Relaxed structures: Ru2ZnO6

Films of Ru2ZnO6 were cut with (001), (100) or (101) faces. Each has the bulk's composition, and bare surfaces. Indices refer to the conventional cell of the ordered crystal (P42/mnm). On the tetragonal axes of the simpler crystal in which Zn and Ru aren't told apart, (001) is of the type {001}, (100) is of the type {100} and (101) is of the type {301}. The in-plane lattice was held at the bulk's, and all atoms relaxed.

Ru2ZnO6 (P42/mnm), relaxed in PBEsol:
{"group": "P4_2/mnm", "cell": {"a": 4.531, "c": 9.13}, "sites": [["O", "4f", 0.1848, 0.8152, 0.5], ["O", "8j", 0.205, 0.795, 0.1761], ["Ru", "4e", 0, 0, 0.3302], ["Zn", "2a", 0, 0, 0]]}

The (001) surface of Ru2ZnO6 (P42/mnm), 9.1 Å film, relaxed in r2SCAN:
18
Lattice="4.5367 0 0 0 4.5367 0 0 0 20.7793" pbc="T T F"
O 3.374 1.163 5.964
O 1.163 3.374 5.964
Ru 2.268 2.268 6.635
Zn 0 0 8.049
O 1.388 1.388 8.022
O 3.148 3.148 8.022
O 3.617 0.92 9.621
O 0.92 3.617 9.621
Ru 2.268 2.268 9.713
Ru 0 0 11.066
O 1.349 1.349 11.159
O 3.188 3.188 11.159
Zn 2.268 2.268 12.73
O 3.657 0.88 12.757
O 0.88 3.657 12.757
Ru 0 0 14.144
O 1.106 1.106 14.815
O 3.431 3.431 14.815

The (001) surface of Ru2ZnO6 (P42/mnm), 9.1 Å film, relaxed in PBEsol:
18
Lattice="4.5305 0 0 0 4.5305 0 0 0 20.7793" pbc="T T F"
O 3.369 1.161 5.968
O 1.161 3.369 5.968
Ru 2.265 2.265 6.652
O 1.391 1.391 8.048
O 3.139 3.139 8.048
Zn 0 0 8.052
O 3.611 0.919 9.634
O 0.919 3.611 9.634
Ru 2.265 2.265 9.716
Ru 0 0 11.063
O 1.346 1.346 11.146
O 3.185 3.185 11.146
O 3.656 0.874 12.731
Zn 2.265 2.265 12.727
O 0.874 3.656 12.731
Ru 0 0 14.127
O 1.104 1.104 14.811
O 3.426 3.426 14.811

The (100) surface of Ru2ZnO6 (P42/mnm), 9.1 Å film, relaxed in r2SCAN:
36
Lattice="4.5367 0 0 0 9.1552 0 0 0 21.6534" pbc="T T F"
O 4.117 1.778 6.304
O 4.117 7.377 6.304
O 3.597 4.578 6.652
Zn 4.479 0 7.415
Ru 4.38 3.061 7.481
Ru 4.38 6.095 7.481
O 1.015 4.578 7.925
O 0.92 1.597 8.313
O 0.92 7.558 8.313
O 3.057 0 8.808
O 3.146 3.008 8.799
O 3.146 6.147 8.799
Ru 2.195 1.528 9.695
Zn 2.113 4.578 9.748
Ru 2.195 7.628 9.695
O 1.366 0 10.575
O 1.247 2.993 10.576
O 1.247 6.162 10.576
O 3.515 1.584 11.078
O 3.635 4.578 11.078
O 3.515 7.571 11.078
Zn 4.382 0 11.905
Ru 4.463 3.05 11.958
Ru 4.463 6.105 11.958
O 0.789 4.578 12.846
O 0.877 1.569 12.854
O 0.877 7.586 12.854
O 3.189 2.981 13.34
O 3.189 6.174 13.34
O 3.284 0 13.728
Ru 2.111 1.517 14.172
Zn 2.21 4.578 14.238
Ru 2.111 7.638 14.172
O 1.328 0 15.002
O 1.849 2.799 15.349
O 1.849 6.356 15.349

The (100) surface of Ru2ZnO6 (P42/mnm), 9.1 Å film, relaxed in PBEsol:
36
Lattice="4.5305 0 0 0 9.1295 0 0 0 21.6534" pbc="T T F"
O 4.063 1.764 6.325
O 4.063 7.365 6.325
O 3.652 4.565 6.627
Zn 4.436 0 7.384
Ru 4.391 3.051 7.499
Ru 4.391 6.079 7.499
O 1.027 4.565 7.964
O 0.927 1.596 8.298
O 0.927 7.534 8.298
O 3.057 0 8.831
O 3.144 2.991 8.803
O 3.144 6.139 8.803
Ru 2.194 1.532 9.69
Ru 2.194 7.598 9.69
Zn 2.11 4.565 9.765
O 1.368 0 10.559
O 1.242 2.976 10.569
O 1.242 6.154 10.569
O 3.507 1.589 11.085
O 3.633 4.565 11.095
O 3.507 7.54 11.085
Zn 4.375 0 11.888
Ru 4.459 3.033 11.963
Ru 4.459 6.096 11.963
O 0.792 4.565 12.822
O 0.879 1.574 12.85
O 0.879 7.555 12.85
O 3.192 2.969 13.355
O 3.192 6.161 13.355
O 3.292 0 13.69
Ru 2.126 1.514 14.154
Ru 2.126 7.616 14.154
Zn 2.171 4.565 14.27
O 1.386 0 15.027
O 1.798 2.801 15.328
O 1.798 6.329 15.328

The (101) surface of Ru2ZnO6 (P42/mnm), 8.1 Å film, relaxed in r2SCAN:
36
Lattice="10.2177 0 0 0 4.5367 0 0 0 20.1512" pbc="T T F"
O 4.78 0.99 5.743
O 9.888 1.278 5.743
O 2.127 2.859 6.406
O 7.236 3.946 6.406
Ru 5.615 0.051 6.838
Ru 0.507 2.217 6.838
O 4.893 3.306 7.914
O 10.001 3.499 7.914
O 1.417 1.136 8.037
O 6.526 1.133 8.037
Zn 3.1 2.336 8.053
Zn 8.209 4.469 8.053
O 9.271 0.965 9.427
O 4.162 1.304 9.427
Ru 5.8 2.336 9.434
O 7.541 3.169 9.381
O 2.433 3.637 9.381
Ru 0.691 4.469 9.434
Ru 3.469 0.068 10.717
Ru 8.578 2.201 10.717
O 10.215 3.233 10.724
O 5.107 3.572 10.724
O 1.727 0.9 10.77
O 6.836 1.368 10.77
Zn 6.169 0.068 12.098
Zn 1.06 2.2 12.098
O 2.743 3.401 12.114
O 7.852 3.404 12.114
O 4.376 1.038 12.238
O 9.485 1.23 12.238
Ru 3.654 2.32 13.313
Ru 8.762 4.485 13.313
O 7.142 0.591 13.746
O 2.033 1.677 13.746
O 4.489 3.259 14.409
O 9.598 3.546 14.409

The (101) surface of Ru2ZnO6 (P42/mnm), 8.1 Å film, relaxed in PBEsol:
36
Lattice="10.1918 0 0 0 4.5305 0 0 0 20.1512" pbc="T T F"
O 4.735 0.936 5.727
O 9.831 1.329 5.727
O 2.132 2.85 6.416
O 7.228 3.946 6.416
Ru 5.605 0.049 6.846
Ru 0.509 2.216 6.846
O 4.891 3.301 7.934
O 9.987 3.495 7.934
O 1.408 1.12 8.039
O 6.504 1.145 8.039
Zn 3.09 2.33 8.069
Zn 8.186 4.466 8.069
O 9.247 0.968 9.429
O 4.151 1.298 9.429
Ru 5.781 2.328 9.427
O 7.524 3.161 9.392
O 2.428 3.635 9.392
Ru 0.685 4.467 9.427
Ru 3.465 0.063 10.724
Ru 8.561 2.202 10.724
O 10.19 3.233 10.723
O 5.094 3.563 10.723
O 1.721 0.896 10.759
O 6.817 1.369 10.759
Zn 6.155 0.065 12.082
Zn 1.059 2.2 12.082
O 2.741 3.41 12.113
O 7.837 3.386 12.113
O 4.354 1.035 12.217
O 9.45 1.23 12.217
Ru 3.641 2.314 13.305
Ru 8.737 4.482 13.305
O 7.113 0.585 13.735
O 2.017 1.68 13.735
O 4.51 3.201 14.424
O 9.606 3.595 14.424
